Relaxed crystal structures

PdV2S4 (C2/m), relaxed in r2SCAN:
{"group": "I2/m", "cell": {"a": 5.992, "b": 3.373, "c": 11.482, "beta": 92.89}, "sites": [["Pd", "2a", 0, 0, 0], ["V", "4i", 0.9639, 0, 0.2587], ["S", "4i", 0.3411, 0, 0.3564], ["S", "4i", 0.3364, 0, 0.8812]]}

CoPdS2 (Pmmm), relaxed in r2SCAN:
{"group": "Pmmm", "cell": {"a": 3.349, "b": 3.486, "c": 6.046}, "sites": [["Co", "1b", 0.5, 0, 0], ["Pd", "1g", 0, 0.5, 0.5], ["S", "2q", 0, 0, 0.2403]]}

PdV2S6 (P-31m), relaxed in r2SCAN:
{"group": "P-31m", "cell": {"a": 5.824, "c": 5.895}, "sites": [["Pd", "1a", 0, 0, 0], ["V", "2c", "1/3", "2/3", 0], ["S", "6k", 0.3357, 0, 0.2337]]}

Co7Pd2S8 (R3m), relaxed in r2SCAN:
{"group": "R3m", "cell": {"a": 7.102, "c": 17.612}, "sites": [["Pd", "3a", 0, 0, 0.5], ["Pd", "3a", 0, 0, 0.1412], ["Co", "3a", 0, 0, 0.8799], ["Co", "9b", 0.8314, 0.1686, 0.0448], ["Co", "9b", 0.1666, 0.8334, 0.9622], ["S", "9b", 0.1727, 0.8273, 0.0833], ["S", "9b", 0.8327, 0.1673, 0.92], ["S", "3a", 0, 0, 0.2692], ["S", "3a", 0, 0, 0.7564]]}

Co4PdS5 (I-4), relaxed in r2SCAN:
{"group": "I-4", "cell": {"a": 8.25, "c": 5.188}, "sites": [["Pd", "2a", 0, 0, 0], ["Co", "8g", 0.1976, 0.4008, -0.0093], ["S", "2c", 0, 0.5, 0.25], ["S", "8g", 0.2072, 0.894, 0.2661]]}

Co4PdS5 (P42/mmc), relaxed in r2SCAN:
{"group": "P4_2/mmc", "cell": {"a": 3.653, "c": 26.927}, "sites": [["Pd", "2c", 0, 0.5, 0], ["Co", "4i", 0.5, 0, 0.1028], ["Co", "4i", 0, 0.5, 0.201], ["S", "4g", 0, 0, 0.0557], ["S", "4h", 0.5, 0.5, 0.1518], ["S", "2e", 0, 0, 0.25]]}

Co4PdS5 (I-4), relaxed in PBEsol:
{"group": "I-4", "cell": {"a": 7.51, "c": 5.167}, "sites": [["Pd", "2a", 0, 0, 0], ["Co", "8g", 0.1649, 0.4096, 0.9487], ["S", "2c", 0, 0.5, 0.25], ["S", "8g", 0.1925, 0.8695, 0.3075]]}

Co2PdS4 (Imma), relaxed in r2SCAN:
{"group": "Imma", "cell": {"a": 6.753, "b": 6.842, "c": 9.683}, "sites": [["Pd", "4a", 0, 0, 0], ["Co", "4d", 0.25, 0.25, 0.75], ["Co", "4e", 0, 0.25, 0.3753], ["S", "8h", 0, 0.9745, 0.2488], ["S", "8i", 0.246, 0.25, 0.9838]]}

CoPdS2 (C2), relaxed in r2SCAN:
{"group": "C2", "cell": {"a": 28.173, "b": 4.977, "c": 5.161, "beta": 91.43}, "sites": [["Co", "2a", 0, 0, 0], ["Co", "4c", 0.0931, 0.0147, 0.4964], ["Co", "4c", 0.0969, 0.5022, 0.9716], ["Pd", "2b", 0, 0.5891, 0.5], ["Pd", "4c", 0.1967, 0.0035, 0.9986], ["Pd", "4c", 0.1969, 0.5125, 0.4888], ["S", "4c", 0.0456, 0.2584, 0.7436], ["S", "4c", 0.0539, 0.7631, 0.2159], ["S", "4c", 0.1421, 0.2542, 0.2422], ["S", "4c", 0.143, 0.7589, 0.7335], ["S", "4c", 0.25, 0.2587, 0.2501]]}

Co2PdS4 (Imma), relaxed in PBEsol:
{"group": "Imma", "cell": {"a": 6.646, "b": 6.639, "c": 9.408}, "sites": [["Pd", "4a", 0, 0, 0], ["Co", "4d", 0.25, 0.25, 0.75], ["Co", "4e", 0, 0.25, 0.3761], ["S", "8h", 0, 0.9815, 0.253], ["S", "8i", 0.2531, 0.25, 0.9875]]}

Co2PdS4 (R3m), relaxed in PBEsol:
{"group": "R3m", "cell": {"a": 6.603, "c": 16.582}, "sites": [["Co", "3a", 0, 0, 0.124], ["Pd", "3a", 0, 0, 0.8717], ["Pd", "3a", 0, 0, 0.4981], ["Co", "9b", 0.1656, 0.8344, 0.3328], ["S", "3a", 0, 0, 0.2557], ["S", "3a", 0, 0, 0.734], ["S", "9b", 0.1715, 0.8285, 0.0749], ["S", "9b", 0.8185, 0.1815, 0.9265]]}

Co5Pd8S14 (C222), relaxed in r2SCAN:
{"group": "C222", "cell": {"a": 5.009, "b": 39.945, "c": 5.009}, "sites": [["Co", "2c", 0.5, 0, 0.5], ["Co", "4g", 0, 0.5638, 0], ["Co", "4h", 0, 0.0638, 0.5], ["Pd", "4g", 0, 0.1358, 0], ["Pd", "4h", 0, 0.6356, 0.5], ["Pd", "4g", 0, 0.7118, 0], ["Pd", "4h", 0, 0.2118, 0.5], ["S", "8l", 0.2482, 0.0319, 0.2482], ["S", "8l", 0.2488, 0.0969, 0.7512], ["S", "8l", 0.2504, 0.1736, 0.7497], ["S", "4k", 0.25, 0.25, 0.7498]]}
